Relaxed structures: P-3m1 CaMg2Sb2(0001) on Fm-3m TmN(100)

3 cells of CaMg2Sb2(0001) on 5 of TmN(100), with [11-20] along [001]; the film is strained by +2.7% and −1.2% in the plane and −0.4% along its normal. The learned potential PET-MAD placed the film on the substrate, for up to three pairs of terminations. DFT then relaxed up to 6 Å on each side of the interface, with the rest of the substrate held and the rest of the film rigid, and the same atoms of each slab alone.

The interface (9 Ca, 18 Mg, 50 N, 18 Sb and 50 Tm atoms), relaxed in r2SCAN+rVV10:
145
Lattice="3.3775 3.3775 0 -10.1324 6.755 0 0 0 57.6" pbc="T T F"
Tm -1.689 1.687 6.535
Tm -5.066 5.064 6.535
Tm -1.689 5.064 6.535
Tm -8.444 8.442 6.535
Tm -5.066 8.442 6.535
N -3.381 3.375 6.587
N -0.003 3.375 6.587
N 3.374 3.375 6.587
N -6.758 6.753 6.587
N -3.381 6.753 6.587
N -1.692 1.689 8.937
N 1.686 1.689 8.937
N -5.069 5.067 8.937
N -1.692 5.067 8.937
N -5.069 8.444 8.937
Tm -3.376 3.377 8.956
Tm 0.001 3.377 8.956
Tm -10.131 6.754 8.956
Tm -6.753 6.754 8.956
Tm -3.376 6.754 8.956
N 0 0 11.448
Tm -1.689 1.689 11.448
Tm 1.689 1.689 11.448
N -3.377 3.377 11.448
N 0 3.378 11.448
Tm -5.066 5.066 11.448
Tm -1.689 5.066 11.448
N -6.755 6.755 11.448
N -3.378 6.755 11.448
Tm -5.066 8.444 11.448
Tm 0 0 13.836
N -1.689 1.689 13.836
N 1.689 1.689 13.836
Tm -3.377 3.377 13.836
Tm 0 3.378 13.836
N -5.066 5.066 13.836
N -1.689 5.066 13.836
Tm -6.755 6.755 13.836
Tm -3.378 6.755 13.836
N -5.066 8.444 13.836
N 0 0 16.224
Tm -1.689 1.689 16.224
Tm 1.689 1.689 16.224
N -3.377 3.377 16.224
N 0 3.378 16.224
Tm -5.066 5.066 16.224
Tm -1.689 5.066 16.224
N -6.755 6.755 16.224
N -3.378 6.755 16.224
Tm -5.066 8.444 16.224
Tm 0 0 18.612
N -1.689 1.689 18.612
N 1.689 1.689 18.612
Tm -3.377 3.377 18.612
Tm 0 3.378 18.612
N -5.066 5.066 18.612
N -1.689 5.066 18.612
Tm -6.755 6.755 18.612
Tm -3.378 6.755 18.612
N -5.066 8.444 18.612
N 0 0 21
Tm -1.689 1.689 21
Tm 1.689 1.689 21
N -3.377 3.377 21
N 0 3.378 21
Tm -5.066 5.066 21
Tm -1.689 5.066 21
N -6.755 6.755 21
N -3.378 6.755 21
Tm -5.066 8.444 21
Tm 0 0 23.389
N -1.689 1.689 23.389
N 1.689 1.689 23.389
Tm -3.377 3.377 23.389
Tm 0 3.378 23.389
N -5.066 5.066 23.389
N -1.689 5.066 23.389
Tm -6.755 6.755 23.389
Tm -3.378 6.755 23.389
N -5.066 8.444 23.389
N -0.007 0.007 25.745
Tm 1.681 1.697 25.718
Tm -5.066 8.443 25.742
Tm -1.694 1.694 25.78
N -0.011 3.388 25.772
Tm -5.06 5.06 25.826
Tm -1.678 5.056 25.845
N -6.738 6.738 25.759
N -3.397 3.397 25.87
N -3.357 6.734 25.874
N -1.671 1.672 28.027
N -8.419 8.42 27.951
N -5.095 8.473 27.952
Tm -6.746 10.123 28.045
Tm -6.83 6.83 28.08
Tm 0.102 3.275 28.154
Tm -3.471 6.848 28.192
Tm -3.313 3.313 28.253
N -1.621 4.999 28.341
N -5.129 5.129 28.297
Mg -1.341 4.718 30.47
Mg -5.324 5.324 30.451
Sb 0.73 2.645 31.444
Sb -4.648 8.025 31.396
Mg -6.655 10.03 31.49
Sb -3.597 3.597 31.658
Ca -2.867 6.244 33.425
Ca -7.217 7.215 33.359
Ca -1.803 1.801 33.456
Sb -6.582 9.959 35.157
Sb -0.973 4.349 35.287
Sb -5.46 5.458 35.281
Mg 0.937 2.439 36.162
Mg -3.566 3.565 36.162
Mg -4.692 8.068 36.162
Mg -0.97 4.348 38.146
Mg -5.473 5.473 38.146
Mg -6.599 9.977 38.146
Sb 0.927 2.449 39.064
Sb -3.576 3.575 39.064
Sb -4.702 8.078 39.064
Ca -1.706 1.704 40.909
Ca -2.832 6.207 40.909
Ca -7.335 7.333 40.909
Sb -0.961 4.337 42.754
Sb -5.464 5.463 42.754
Sb -6.59 9.966 42.754
Mg 0.937 2.439 43.673
Mg -3.566 3.565 43.673
Mg -4.692 8.068 43.673
Mg -0.97 4.348 45.656
Mg -5.473 5.473 45.656
Mg -6.599 9.977 45.656
Sb 0.927 2.449 46.574
Sb -3.576 3.575 46.574
Sb -4.702 8.078 46.574
Ca -1.694 1.698 48.389
Ca -2.82 6.201 48.389
Ca -7.323 7.327 48.389
Sb -0.964 4.339 50.341
Sb -5.467 5.465 50.341
Sb -6.593 9.968 50.341
Mg 0.934 2.44 50.913
Mg -3.569 3.566 50.913
Mg -4.695 8.069 50.913

The strained slab of P-3m1 CaMg2Sb2(0001) alone (9 Ca, 18 Mg and 18 Sb atoms), relaxed in r2SCAN+rVV10:
45
Lattice="3.3775 3.3775 0 -10.1324 6.755 0 0 0 33.6" pbc="T T F"
Mg -0.967 4.34 6.801
Mg -5.47 5.465 6.798
Mg -6.595 9.969 6.8
Sb 0.935 2.438 7.365
Sb -3.569 3.564 7.367
Sb -4.694 8.067 7.362
Ca -1.708 1.702 9.318
Ca -2.834 6.207 9.318
Ca -7.336 7.333 9.318
Sb -0.954 4.33 11.137
Sb -5.458 5.457 11.137
Sb -6.583 9.96 11.137
Mg 0.946 2.432 12.051
Mg -3.557 3.557 12.051
Mg -4.683 8.061 12.051
Mg -0.961 4.34 14.034
Mg -5.464 5.466 14.034
Mg -6.59 9.969 14.034
Sb 0.936 2.441 14.952
Sb -3.567 3.567 14.952
Sb -4.693 8.07 14.952
Ca -1.697 1.696 16.798
Ca -2.822 6.199 16.798
Ca -7.326 7.325 16.798
Sb -0.952 4.329 18.643
Sb -5.455 5.455 18.643
Sb -6.581 9.958 18.643
Mg 0.946 2.432 19.561
Mg -3.557 3.557 19.561
Mg -4.683 8.061 19.561
Mg -0.961 4.34 21.545
Mg -5.464 5.466 21.545
Mg -6.59 9.969 21.545
Sb 0.936 2.441 22.463
Sb -3.567 3.567 22.463
Sb -4.693 8.07 22.463
Ca -1.685 1.69 24.277
Ca -2.811 6.193 24.277
Ca -7.314 7.319 24.277
Sb -0.954 4.331 26.23
Sb -5.458 5.457 26.23
Sb -6.583 9.96 26.23
Mg 0.944 2.433 26.802
Mg -3.559 3.559 26.802
Mg -4.685 8.062 26.802
